Relaxed structures from a DFT study of RuF adsorbed on Ru(0001) precovered with 9.8 NH per nm²

They can include metastable forms and reference structures, such as a clean host or a free molecule. Learned potentials proposed many of the starting structures, and made any amorphous part.

A slab (FH10N10Ru65), relaxed in rev-vdW-DF2 with the first 32 atoms held:
86
Lattice="10.8425 0 0 -5.4212 9.3898 0 0 0 22.5" pbc="T T F"
Ru 0 1.565 6
Ru 2.711 1.565 6
Ru 5.421 1.565 6
Ru 8.132 1.565 6
Ru -1.355 3.912 6
Ru 1.355 3.912 6
Ru 4.066 3.912 6
Ru 6.777 3.912 6
Ru -2.711 6.26 6
Ru 0 6.26 6
Ru 2.711 6.26 6
Ru 5.421 6.26 6
Ru -4.066 8.607 6
Ru -1.355 8.607 6
Ru 1.355 8.607 6
Ru 4.066 8.607 6
Ru 1.355 0.783 8.138
Ru 4.066 0.783 8.138
Ru 6.777 0.783 8.138
Ru 9.487 0.783 8.138
Ru 0 3.13 8.138
Ru 2.711 3.13 8.138
Ru 5.421 3.13 8.138
Ru 8.132 3.13 8.138
Ru -1.355 5.477 8.138
Ru 1.355 5.477 8.138
Ru 4.066 5.477 8.138
Ru 6.777 5.477 8.138
Ru -2.711 7.825 8.138
Ru 0 7.825 8.138
Ru 2.711 7.825 8.138
Ru 5.421 7.825 8.138
Ru -1.334 3.906 10.237
Ru 4.053 3.887 10.25
Ru -2.702 6.273 10.242
Ru 5.407 6.269 10.237
Ru -1.367 8.635 10.229
Ru 1.354 8.584 10.244
Ru 4.06 8.629 10.212
Ru -0.028 1.568 10.266
Ru 2.743 1.567 10.284
Ru 5.394 1.566 10.286
Ru 8.168 1.569 10.283
Ru 1.353 3.876 10.262
Ru 6.771 3.874 10.271
Ru 0 6.264 10.256
Ru 2.707 6.272 10.262
Ru -4.072 8.611 10.306
Ru 6.822 0.766 12.335
Ru -1.389 5.436 12.317
Ru 4.083 5.431 12.311
Ru 6.769 5.562 12.296
Ru 9.458 0.724 12.45
Ru 1.356 5.554 12.443
Ru 0.028 7.752 12.424
Ru 2.647 7.782 12.428
Ru 1.355 0.781 12.464
Ru -0.063 3.131 12.547
Ru 8.079 3.107 12.502
Ru -2.777 7.744 12.454
Ru 5.451 7.749 12.469
Ru 4.085 0.723 12.556
Ru 2.749 3.128 12.566
Ru 5.457 3.143 12.55
N -0.053 1.49 13.696
N 2.705 1.49 13.737
N -1.457 4.028 13.7
N 1.337 4.006 13.675
N 4.126 4.053 13.722
N -1.365 8.431 13.669
N 4.023 8.504 13.661
N 6.759 6.939 13.779
N 1.341 7.061 13.768
N 6.775 3 14.058
Ru 5.94 1.286 14.425
H -0.056 1.471 14.724
H -1.459 3.975 14.726
H 1.331 4.037 14.702
H -1.315 8.393 14.695
H 3.997 8.506 14.688
H 2.709 1.481 14.767
H 6.783 3.731 14.785
H 4.126 3.99 14.75
H 6.774 6.959 14.804
H 1.31 7.144 14.792
F 0.426 9.364 15.853

A slab (FH10N10Ru65), relaxed in rev-vdW-DF2 with the first 32 atoms held:
86
Lattice="10.8425 0 0 -5.4212 9.3898 0 0 0 22.5" pbc="T T F"
Ru 0 1.565 6
Ru 2.711 1.565 6
Ru 5.421 1.565 6
Ru 8.132 1.565 6
Ru -1.355 3.912 6
Ru 1.355 3.912 6
Ru 4.066 3.912 6
Ru 6.777 3.912 6
Ru -2.711 6.26 6
Ru 0 6.26 6
Ru 2.711 6.26 6
Ru 5.421 6.26 6
Ru -4.066 8.607 6
Ru -1.355 8.607 6
Ru 1.355 8.607 6
Ru 4.066 8.607 6
Ru 1.355 0.783 8.138
Ru 4.066 0.783 8.138
Ru 6.777 0.783 8.138
Ru 9.487 0.783 8.138
Ru 0 3.13 8.138
Ru 2.711 3.13 8.138
Ru 5.421 3.13 8.138
Ru 8.132 3.13 8.138
Ru -1.355 5.477 8.138
Ru 1.355 5.477 8.138
Ru 4.066 5.477 8.138
Ru 6.777 5.477 8.138
Ru -2.711 7.825 8.138
Ru 0 7.825 8.138
Ru 2.711 7.825 8.138
Ru 5.421 7.825 8.138
Ru -0.003 1.568 10.215
Ru 5.417 1.579 10.244
Ru -0.026 6.266 10.241
Ru 5.45 6.263 10.247
Ru 1.326 8.606 10.239
Ru 4.073 8.611 10.227
Ru 2.714 1.538 10.257
Ru 8.153 1.591 10.273
Ru -1.341 3.935 10.255
Ru 1.335 3.908 10.263
Ru 4.098 3.901 10.267
Ru 6.764 3.938 10.267
Ru -2.711 6.226 10.275
Ru 2.703 6.256 10.27
Ru -4.089 8.613 10.297
Ru -1.351 8.604 10.268
Ru 6.788 0.744 12.321
Ru 2.701 3.216 12.32
Ru 2.703 7.878 12.309
Ru 9.466 0.765 12.427
Ru 0.003 3.103 12.427
Ru 8.138 3.109 12.433
Ru -2.732 7.906 12.447
Ru 1.395 0.767 12.456
Ru 5.367 3.043 12.485
Ru 1.419 5.45 12.455
Ru 3.987 5.424 12.47
Ru -1.309 5.505 12.546
Ru 6.744 5.483 12.547
Ru 5.359 7.811 12.48
Ru 0.067 7.89 12.454
Ru 4.01 0.788 12.588
N 0.025 1.54 13.652
N 6.75 3.807 13.661
N -1.323 3.859 13.684
N 5.316 6.249 13.702
N 0.144 6.348 13.68
N -2.706 6.362 13.684
N 3.923 8.607 13.682
N 2.695 4.617 13.782
N -2.782 9.365 13.794
N 4.808 1.867 14.083
Ru 5.887 0.269 14.437
H -0.022 1.513 14.678
H -1.324 3.828 14.713
H 6.74 3.754 14.688
H 5.298 6.246 14.729
H -2.705 6.393 14.713
H 0.179 6.374 14.707
H 3.824 8.614 14.705
H 4.193 2.238 14.824
H 2.68 4.681 14.806
H -2.775 9.355 14.822
F 1.569 8.861 15.799

A slab (FH10N10Ru65), relaxed in rev-vdW-DF2 with the first 32 atoms held:
86
Lattice="10.8425 0 0 -5.4212 9.3898 0 0 0 22.5" pbc="T T F"
Ru 0 1.565 6
Ru 2.711 1.565 6
Ru 5.421 1.565 6
Ru 8.132 1.565 6
Ru -1.355 3.912 6
Ru 1.355 3.912 6
Ru 4.066 3.912 6
Ru 6.777 3.912 6
Ru -2.711 6.26 6
Ru 0 6.26 6
Ru 2.711 6.26 6
Ru 5.421 6.26 6
Ru -4.066 8.607 6
Ru -1.355 8.607 6
Ru 1.355 8.607 6
Ru 4.066 8.607 6
Ru 1.355 0.783 8.138
Ru 4.066 0.783 8.138
Ru 6.777 0.783 8.138
Ru 9.487 0.783 8.138
Ru 0 3.13 8.138
Ru 2.711 3.13 8.138
Ru 5.421 3.13 8.138
Ru 8.132 3.13 8.138
Ru -1.355 5.477 8.138
Ru 1.355 5.477 8.138
Ru 4.066 5.477 8.138
Ru 6.777 5.477 8.138
Ru -2.711 7.825 8.138
Ru 0 7.825 8.138
Ru 2.711 7.825 8.138
Ru 5.421 7.825 8.138
Ru -0.011 1.576 10.231
Ru 5.429 1.581 10.226
Ru -1.332 3.915 10.244
Ru -2.711 6.236 10.244
Ru 5.442 6.265 10.22
Ru 1.343 8.602 10.226
Ru 4.083 8.636 10.241
Ru 2.705 1.554 10.253
Ru 8.141 1.566 10.328
Ru 1.329 3.909 10.271
Ru 4.085 3.907 10.273
Ru 6.752 3.928 10.268
Ru 2.699 6.235 10.285
Ru -0.018 6.251 10.254
Ru -4.063 8.622 10.268
Ru -1.345 8.612 10.271
Ru 2.691 3.237 12.341
Ru 5.394 7.759 12.299
Ru 2.731 7.879 12.308
Ru 6.759 0.748 12.382
Ru 3.993 0.76 12.425
Ru -0.002 3.105 12.445
Ru 5.403 3.114 12.437
Ru -1.339 5.471 12.423
Ru 0.037 7.774 12.404
Ru -2.684 7.904 12.436
Ru 9.443 0.721 12.511
Ru 1.407 0.755 12.455
Ru 8.117 3.123 12.464
Ru 4.019 5.449 12.491
Ru 1.387 5.503 12.586
Ru 6.727 5.494 12.568
N 5.367 1.518 13.628
N 0.037 1.514 13.668
N 6.734 3.846 13.712
N -1.315 3.904 13.673
N -2.642 6.352 13.663
N 5.308 6.361 13.726
N 2.719 0.007 13.775
N 2.724 4.613 13.793
N 0.639 6.771 14.049
N 3.311 8.855 14.023
Ru 1.441 8.539 14.456
H 4.02 8.401 14.621
H 0.031 1.517 14.695
H 5.363 1.466 14.655
H 6.724 3.817 14.74
H -1.348 3.893 14.701
H -2.632 6.372 14.692
H 2.742 4.642 14.819
H 5.329 6.299 14.754
H 0.025 6.397 14.79
H -2.629 9.385 14.799
F 0.23 8.939 15.961

A slab (FH10N10Ru65), relaxed in rev-vdW-DF2 with the first 32 atoms held:
86
Lattice="10.8425 0 0 -5.4212 9.3898 0 0 0 22.5" pbc="T T F"
Ru 0 1.565 6
Ru 2.711 1.565 6
Ru 5.421 1.565 6
Ru 8.132 1.565 6
Ru -1.355 3.912 6
Ru 1.355 3.912 6
Ru 4.066 3.912 6
Ru 6.777 3.912 6
Ru -2.711 6.26 6
Ru 0 6.26 6
Ru 2.711 6.26 6
Ru 5.421 6.26 6
Ru -4.066 8.607 6
Ru -1.355 8.607 6
Ru 1.355 8.607 6
Ru 4.066 8.607 6
Ru 1.355 0.783 8.138
Ru 4.066 0.783 8.138
Ru 6.777 0.783 8.138
Ru 9.487 0.783 8.138
Ru 0 3.13 8.138
Ru 2.711 3.13 8.138
Ru 5.421 3.13 8.138
Ru 8.132 3.13 8.138
Ru -1.355 5.477 8.138
Ru 1.355 5.477 8.138
Ru 4.066 5.477 8.138
Ru 6.777 5.477 8.138
Ru -2.711 7.825 8.138
Ru 0 7.825 8.138
Ru 2.711 7.825 8.138
Ru 5.421 7.825 8.138
Ru 0.009 1.56 10.249
Ru 2.687 1.565 10.229
Ru 8.147 1.588 10.248
Ru -1.368 3.888 10.248
Ru -0.015 6.263 10.249
Ru 2.709 6.261 10.248
Ru -4.077 8.628 10.229
Ru 1.345 8.618 10.249
Ru 5.423 1.565 10.297
Ru 1.361 3.881 10.265
Ru 4.05 3.92 10.253
Ru 6.79 3.905 10.268
Ru -2.71 6.259 10.297
Ru 5.407 6.27 10.253
Ru -1.347 8.603 10.264
Ru 4.096 8.618 10.265
Ru 1.318 5.455 12.318
Ru 2.711 7.869 12.318
Ru 6.728 0.732 12.437
Ru 9.472 0.738 12.45
Ru 2.705 3.123 12.424
Ru 0.031 3.166 12.45
Ru -1.335 5.545 12.437
Ru 5.425 7.833 12.424
Ru 1.366 0.777 12.516
Ru 4.152 0.756 12.474
Ru 5.406 3.145 12.463
Ru 3.973 5.531 12.528
Ru 6.755 5.483 12.463
Ru -2.644 7.764 12.474
Ru 8.119 3.137 12.555
Ru 0.037 7.804 12.666
N 8.085 1.449 13.681
N -0.019 1.576 13.672
N 2.785 1.563 13.66
N 3.99 3.925 13.683
N 6.74 3.933 13.713
N -1.279 4.012 13.68
N 5.372 6.32 13.683
N -4.026 8.544 13.659
N 5.456 0.06 13.816
N -1.39 6.982 13.815
Ru 2.072 6.63 14.231
H 8.064 1.422 14.708
H -0.032 1.583 14.701
H 2.779 1.595 14.688
H 3.969 3.914 14.711
H 6.715 3.948 14.742
H -1.266 4.043 14.708
H 5.371 6.344 14.71
H -4.057 8.533 14.687
H 5.501 0.084 14.842
H -1.387 6.932 14.841
F 1.379 7.03 15.979

A slab (FH10N10Ru65), relaxed in rev-vdW-DF2 with the first 32 atoms held:
86
Lattice="10.8425 0 0 -5.4212 9.3898 0 0 0 22.5" pbc="T T F"
Ru 0 1.565 6
Ru 2.711 1.565 6
Ru 5.421 1.565 6
Ru 8.132 1.565 6
Ru -1.355 3.912 6
Ru 1.355 3.912 6
Ru 4.066 3.912 6
Ru 6.777 3.912 6
Ru -2.711 6.26 6
Ru 0 6.26 6
Ru 2.711 6.26 6
Ru 5.421 6.26 6
Ru -4.066 8.607 6
Ru -1.355 8.607 6
Ru 1.355 8.607 6
Ru 4.066 8.607 6
Ru 1.355 0.783 8.138
Ru 4.066 0.783 8.138
Ru 6.777 0.783 8.138
Ru 9.487 0.783 8.138
Ru 0 3.13 8.138
Ru 2.711 3.13 8.138
Ru 5.421 3.13 8.138
Ru 8.132 3.13 8.138
Ru -1.355 5.477 8.138
Ru 1.355 5.477 8.138
Ru 4.066 5.477 8.138
Ru 6.777 5.477 8.138
Ru -2.711 7.825 8.138
Ru 0 7.825 8.138
Ru 2.711 7.825 8.138
Ru 5.421 7.825 8.138
Ru -0.011 1.578 10.229
Ru 5.424 1.581 10.227
Ru -1.331 3.913 10.243
Ru -2.711 6.239 10.243
Ru 5.444 6.264 10.219
Ru 1.341 8.601 10.229
Ru 4.077 8.634 10.243
Ru 2.706 1.552 10.254
Ru 8.144 1.566 10.332
Ru 1.329 3.909 10.268
Ru 4.085 3.904 10.267
Ru 6.753 3.929 10.266
Ru 2.702 6.24 10.282
Ru -0.016 6.257 10.255
Ru -4.064 8.619 10.268
Ru -1.347 8.615 10.277
Ru 2.692 3.235 12.338
Ru 5.395 7.756 12.299
Ru 2.731 7.866 12.334
Ru 1.405 0.756 12.446
Ru 3.988 0.766 12.44
Ru 6.762 0.752 12.383
Ru -0.001 3.107 12.443
Ru 5.407 3.121 12.426
Ru -1.337 5.468 12.421
Ru 0.035 7.775 12.41
Ru -2.687 7.903 12.441
Ru 9.443 0.723 12.505
Ru 8.118 3.123 12.462
Ru 4.024 5.442 12.487
Ru 1.4 5.508 12.574
Ru 6.731 5.493 12.568
N 5.374 1.532 13.62
N 0.037 1.515 13.661
N 6.737 3.843 13.712
N -1.314 3.904 13.673
N -2.636 6.348 13.665
N 5.312 6.356 13.725
N 2.701 0.008 13.778
N 2.727 4.608 13.791
N 0.697 6.807 14.042
N 3.347 8.838 14.001
Ru 1.456 8.576 14.464
H 5.46 1.524 14.644
H 4.039 8.425 14.645
H 0.021 1.513 14.688
H 6.731 3.803 14.74
H -1.356 3.882 14.7
H -2.635 6.353 14.693
H 2.719 0.009 14.804
H 2.751 4.634 14.817
H 5.327 6.29 14.752
H 0.141 6.378 14.798
F 6.749 0.352 16.03

A slab (H10N10Ru64), relaxed in rev-vdW-DF2 with the first 32 atoms held:
84
Lattice="10.8425 0 0 -5.4212 9.3898 0 0 0 22.5" pbc="T T F"
Ru 0 1.565 6
Ru 2.711 1.565 6
Ru 5.421 1.565 6
Ru 8.132 1.565 6
Ru -1.355 3.912 6
Ru 1.355 3.912 6
Ru 4.066 3.912 6
Ru 6.777 3.912 6
Ru -2.711 6.26 6
Ru 0 6.26 6
Ru 2.711 6.26 6
Ru 5.421 6.26 6
Ru -4.066 8.607 6
Ru -1.355 8.607 6
Ru 1.355 8.607 6
Ru 4.066 8.607 6
Ru 1.355 0.783 8.138
Ru 4.066 0.783 8.138
Ru 6.777 0.783 8.138
Ru 9.487 0.783 8.138
Ru 0 3.13 8.138
Ru 2.711 3.13 8.138
Ru 5.421 3.13 8.138
Ru 8.132 3.13 8.138
Ru -1.355 5.477 8.138
Ru 1.355 5.477 8.138
Ru 4.066 5.477 8.138
Ru 6.777 5.477 8.138
Ru -2.711 7.825 8.138
Ru 0 7.825 8.138
Ru 2.711 7.825 8.138
Ru 5.421 7.825 8.138
Ru -1.33 3.914 10.229
Ru 4.044 3.912 10.231
Ru -2.698 6.269 10.248
Ru -1.354 8.623 10.213
Ru 4.063 8.625 10.214
Ru -0.032 1.575 10.268
Ru 2.738 1.575 10.268
Ru 5.393 1.556 10.279
Ru 8.159 1.555 10.275
Ru 1.352 3.879 10.264
Ru 6.776 3.887 10.262
Ru -0.004 6.272 10.267
Ru 2.715 6.271 10.268
Ru 5.408 6.269 10.25
Ru -4.066 8.612 10.312
Ru 1.353 8.591 10.253
Ru -1.393 5.418 12.323
Ru 4.1 5.418 12.324
Ru 6.777 5.559 12.317
Ru 6.778 0.861 12.353
Ru 1.357 5.56 12.438
Ru 0.048 7.79 12.44
Ru 2.658 7.791 12.44
Ru 4.073 0.726 12.453
Ru 9.479 0.725 12.453
Ru 1.354 0.793 12.458
Ru 5.482 3.099 12.481
Ru 8.07 3.101 12.477
Ru -2.757 7.749 12.463
Ru 5.468 7.749 12.467
Ru -0.063 3.131 12.562
Ru 2.772 3.131 12.558
N -0.04 1.489 13.711
N 2.751 1.491 13.709
N -1.488 4.013 13.715
N 1.356 4.008 13.672
N 4.197 4.012 13.715
N -1.335 8.507 13.66
N 4.044 8.505 13.66
N 6.779 2.275 13.784
N 6.778 6.948 13.783
N 1.354 7.056 13.773
H -0.035 1.465 14.739
H 2.749 1.471 14.738
H -1.486 3.97 14.742
H 1.359 4.041 14.7
H 4.192 3.968 14.743
H -1.337 8.501 14.687
H 4.047 8.502 14.687
H 6.782 2.319 14.808
H 6.781 6.948 14.808
H 1.353 7.052 14.799
